Relaxed point defects in ZrSbSc3Te3Rh4 (P-43m)

Each is one defect in a periodic cell, named by the atoms that it adds and removes. Nearby atoms may have rearranged, and its site needn't be the most stable one. Unless it was free, the lattice is the bulk crystal's, which may come from another functional.

One interstitial H atom (HRh16Sb4Sc12Te12Zr4, atomic moments summing to 0.7 μB), loosely relaxed in r2SCAN:
49
Lattice="6.2862 -6.2862 -6.2862 6.2862 6.2862 -6.2862 6.2862 -6.2862 6.2862" pbc="T T T"
Te 12.562 -0.008 -9.46
Rh 14.09 -1.553 -7.851
Rh 11.024 1.519 -7.856
Sc 9.439 -3.15 -6.321
Te 12.545 -3.158 -6.305
Sc 15.694 -3.159 -6.307
Te 9.408 -0.015 -6.309
Zr 12.551 -0.016 -6.309
Sc 9.408 3.092 -6.317
Rh 7.882 -4.768 -4.768
Rh 14.089 -4.765 -4.77
Rh 11.008 -1.544 -4.758
Rh 7.799 1.52 -4.77
H 9.623 -4.634 -4.646
Sc 9.44 -6.318 -3.154
Te 12.545 -6.302 -3.166
Sc 15.694 -6.305 -3.167
Sc 12.541 -3.173 -3.177
Sb 15.694 -3.17 -3.176
Sc 6.267 -3.146 -3.152
Te 6.265 -0.014 -3.163
Sc 9.406 0.024 -3.156
Te 12.548 -0.014 -3.168
Sc 6.262 3.127 -3.165
Sb 9.406 3.128 -3.166
Sb 9.417 -3.054 -3.069
Rh 14.09 -7.843 -1.552
Rh 11.001 -4.755 -1.554
Rh 14.068 -1.582 -1.589
Rh 4.719 1.517 -1.568
Rh 7.789 -1.528 -1.524
Rh 11.023 1.524 -1.549
Te 3.122 -0.116 -0.121
Te 12.563 -9.453 -0.012
Te 9.408 -6.305 -0.022
Zr 12.548 -6.302 -0.022
Te 6.263 -3.159 -0.017
Sc 9.405 -3.159 0.016
Te 12.55 -3.163 -0.022
Zr 6.248 -0.001 -0.009
Te 9.409 -0.006 -0.014
Zr 12.552 -0.024 -0.031
Rh 11.022 -7.85 1.515
Rh 7.803 -4.769 1.517
Rh 4.722 -1.565 1.512
Rh 11.022 -1.546 1.517
Sc 9.409 -6.308 3.092
Sc 6.265 -3.159 3.123
Sb 9.406 -3.157 3.12

One interstitial H atom (HRh36Sb9Sc27Te27Zr9, charge +1), relaxed in r2SCAN:
109
Lattice="0 -6.2862 -12.5723 -12.5723 0 6.2862 -6.2862 12.5723 0" pbc="T T T"
Te -3.144 0.006 -12.568
Zr -6.286 6.284 -12.566
Rh -4.753 1.534 -11.024
Rh -7.823 4.746 -11.028
Sc -6.294 -3.145 -9.428
Sb -3.155 -3.139 -9.429
Sc -9.432 -0.001 -9.425
Te -6.294 0.001 -9.426
Sc -3.171 -0.003 -9.42
Sb -9.427 3.148 -9.425
Sc -6.294 3.138 -9.422
Sc -9.434 6.286 -9.427
Te -6.284 6.282 -9.425
Rh -7.829 -4.752 -7.824
Rh -11.036 -1.542 -7.818
Rh -4.754 -1.539 -7.818
Rh -7.83 1.533 -7.815
Rh -11.036 4.749 -7.82
Rh -4.751 4.743 -7.815
Rh -7.825 7.828 -7.825
Te -12.567 -3.141 -6.283
Sc -9.429 -3.148 -6.299
Te -6.282 -3.144 -6.286
Sc -3.144 -3.14 -6.284
Zr -12.573 -0.003 -6.277
Te -9.43 -0.001 -6.283
Zr -6.291 -0.001 -6.279
Te -3.149 0.004 -6.28
Sc -15.718 3.141 -6.278
Te -12.57 3.147 -6.283
Sc -9.431 3.145 -6.281
Te -6.288 3.144 -6.281
Sc -3.153 3.147 -6.268
Te -15.712 6.284 -6.285
Zr -12.572 6.286 -6.282
Te -9.426 6.291 -6.285
Zr -6.287 6.287 -6.281
Rh -1.527 -1.534 -4.753
Rh -11.024 -4.756 -4.734
Rh -7.821 -1.553 -4.735
Rh -14.113 -1.538 -4.736
Rh -11.038 1.537 -4.734
Rh -4.751 1.534 -4.739
Rh -14.11 4.743 -4.738
Rh -7.822 4.75 -4.744
Rh -11.026 7.825 -4.742
Sc -12.617 -3.178 -3.165
Sb -9.321 -3.243 -3.184
H -10.847 -1.731 -3.235
Sc -9.399 0.041 -3.167
Te -6.276 0.003 -3.139
Sc -3.138 0.003 -3.137
Te -12.641 0.073 -3.141
Sb -15.719 3.142 -3.137
Sc -6.287 3.147 -3.139
Sb -3.14 3.148 -3.137
Sc -12.574 3.165 -3.132
Sb -9.427 3.161 -3.143
Sc -15.721 6.248 -3.131
Te -12.564 6.294 -3.141
Sc -9.424 6.291 -3.137
Te -6.278 6.294 -3.142
Sc -12.529 9.433 -3.131
Sb -9.409 9.437 -3.143
Sc -6.279 9.431 -3.138
Rh -11.024 -1.551 -1.632
Rh -4.739 -1.539 -1.534
Rh -14.128 1.548 -1.513
Rh -7.83 1.534 -1.54
Rh -1.535 1.536 -1.531
Rh -11.034 4.75 -1.533
Rh -4.747 4.748 -1.533
Rh -14.101 7.814 -1.52
Rh -7.82 7.825 -1.535
Te -12.562 -3.134 -0.01
Zr -12.58 0.005 0.002
Te -9.432 -0.001 -0.01
Zr -6.287 -0.002 0.002
Te -3.139 0.007 0.005
Sc -9.433 3.145 0.001
Te -6.285 3.147 -0.001
Sc -3.146 3.143 0.004
Te -12.571 3.152 0.005
Te -15.712 6.285 0.008
Zr -12.564 6.28 0.015
Te -9.424 6.293 0.002
Zr -6.288 6.285 0.005
Sc -15.703 9.418 0.015
Te -12.559 9.433 0.006
Sc -9.424 9.43 0.007
Te -6.281 9.433 0.003
Rh -11.042 1.528 1.533
Rh -4.753 1.536 1.54
Rh -14.109 4.746 1.548
Rh -7.829 4.743 1.54
Rh -17.316 7.831 1.536
Rh -11.033 7.823 1.546
Rh -14.117 11.028 1.533
Te -12.566 0.004 3.147
Sc -9.431 -0.004 3.145
Te -6.286 0.003 3.142
Sc -12.575 3.141 3.149
Sb -9.43 3.145 3.138
Te -12.569 6.292 3.149
Sb -15.71 9.433 3.148
Sc -15.714 6.287 3.152
Sc -12.573 9.429 3.15
Rh -14.11 7.821 4.757
Rh -17.319 11.033 4.752

One interstitial H atom (HRh36Sb9Sc27Te27Zr9, charge -1), loosely relaxed in r2SCAN:
109
Lattice="0 -6.2862 -12.5723 -12.5723 0 6.2862 -6.2862 12.5723 0" pbc="T T T"
Rh -4.749 1.528 -11.037
Rh -7.829 4.739 -11.033
Sc -6.292 -3.143 -9.445
Sb -3.139 -3.139 -9.434
Sc -9.429 0.003 -9.426
Te -6.281 0.006 -9.432
Sc -3.136 0 -9.436
Sc -6.291 3.144 -9.428
Sb -9.434 3.156 -9.422
Te -12.568 6.289 -9.404
Sc -9.44 6.28 -9.419
Te -6.279 6.286 -9.432
Rh -7.854 -4.726 -7.892
Rh -11.029 -1.541 -7.82
Rh -4.734 -1.524 -7.837
Rh -7.825 1.542 -7.826
Rh -4.746 4.75 -7.828
Rh -11.037 4.751 -7.821
Rh -7.824 7.821 -7.826
Te -12.558 -3.141 -6.293
Te -6.247 -3.102 -6.323
Sc -3.123 -3.145 -6.279
Zr -12.567 0.001 -6.286
Te -9.425 -0.002 -6.292
Zr -6.285 0.014 -6.289
Te -3.138 0.006 -6.288
Sc -15.718 3.126 -6.282
Sc -3.147 3.145 -6.285
Te -12.569 3.172 -6.288
Sc -9.439 3.154 -6.291
Te -6.282 3.154 -6.294
Te -15.752 6.257 -6.321
Te -9.453 6.29 -6.29
Zr -6.292 6.286 -6.29
Sc -9.36 -3.213 -6.237
Zr -12.709 6.415 -6.15
H -13.896 7.627 -4.963
Rh -11.053 -4.761 -4.755
Rh -14.107 -1.545 -4.752
Rh -7.816 -1.524 -4.756
Rh -1.534 -1.539 -4.747
Rh -11.031 1.535 -4.75
Rh -4.749 1.54 -4.747
Rh -14.139 4.678 -4.722
Rh -7.821 4.745 -4.749
Rh -10.968 7.846 -4.718
Sc -9.425 0.004 -3.152
Sc -15.656 6.334 -3.205
Sc -12.623 9.358 -3.211
Sc -12.578 -3.151 -3.147
Sb -9.437 -3.127 -3.135
Te -12.567 0.001 -3.147
Te -6.279 -0.008 -3.144
Sc -3.147 -0.002 -3.141
Sb -15.726 3.141 -3.133
Sc -12.577 3.124 -3.143
Sb -9.422 3.148 -3.146
Sc -6.288 3.141 -3.148
Sb -3.139 3.146 -3.145
Te -12.538 6.257 -3.105
Sc -9.412 6.289 -3.141
Te -6.278 6.288 -3.147
Sb -9.418 9.444 -3.132
Sc -6.288 9.422 -3.149
Rh -11.035 -1.539 -1.538
Rh -4.753 -1.546 -1.54
Rh -14.111 1.531 -1.534
Rh -7.821 1.532 -1.541
Rh -1.545 1.533 -1.538
Rh -11.021 4.733 -1.523
Rh -4.745 4.742 -1.54
Rh -14.104 7.812 -1.52
Rh -7.819 7.819 -1.535
Te -12.564 -3.14 -0.006
Zr -12.574 -0.002 0.001
Te -9.426 0.002 -0.007
Zr -6.288 -0.008 0.004
Te -3.149 -0.004 -0.004
Te -12.569 3.143 0
Sc -9.424 3.137 0.001
Te -6.28 3.142 -0.006
Sc -3.142 3.136 0.002
Te -15.713 6.286 -0.01
Zr -12.57 6.281 0.017
Te -9.422 6.288 0.001
Zr -6.284 6.281 -0.001
Sc -15.709 9.425 0.005
Te -12.565 9.429 -0.008
Sc -9.433 9.427 0.005
Te -6.285 9.427 -0.003
Zr -6.305 12.565 -0.001
Rh -11.039 1.536 1.535
Rh -4.747 1.531 1.537
Rh -14.11 4.743 1.544
Rh -7.821 4.746 1.534
Rh -17.319 7.817 1.536
Rh -11.03 7.821 1.545
Rh -14.108 11.028 1.536
Te -12.571 0.003 3.139
Sc -9.429 0.004 3.122
Sc -12.574 3.144 3.148
Sb -9.438 3.16 3.132
Sc -15.711 6.286 3.143
Te -12.561 6.288 3.15
Sb -15.711 9.431 3.139
Sc -12.568 9.438 3.154
Rh -14.108 7.818 4.746
Rh -17.335 11.019 4.735
Te -15.708 6.285 6.281
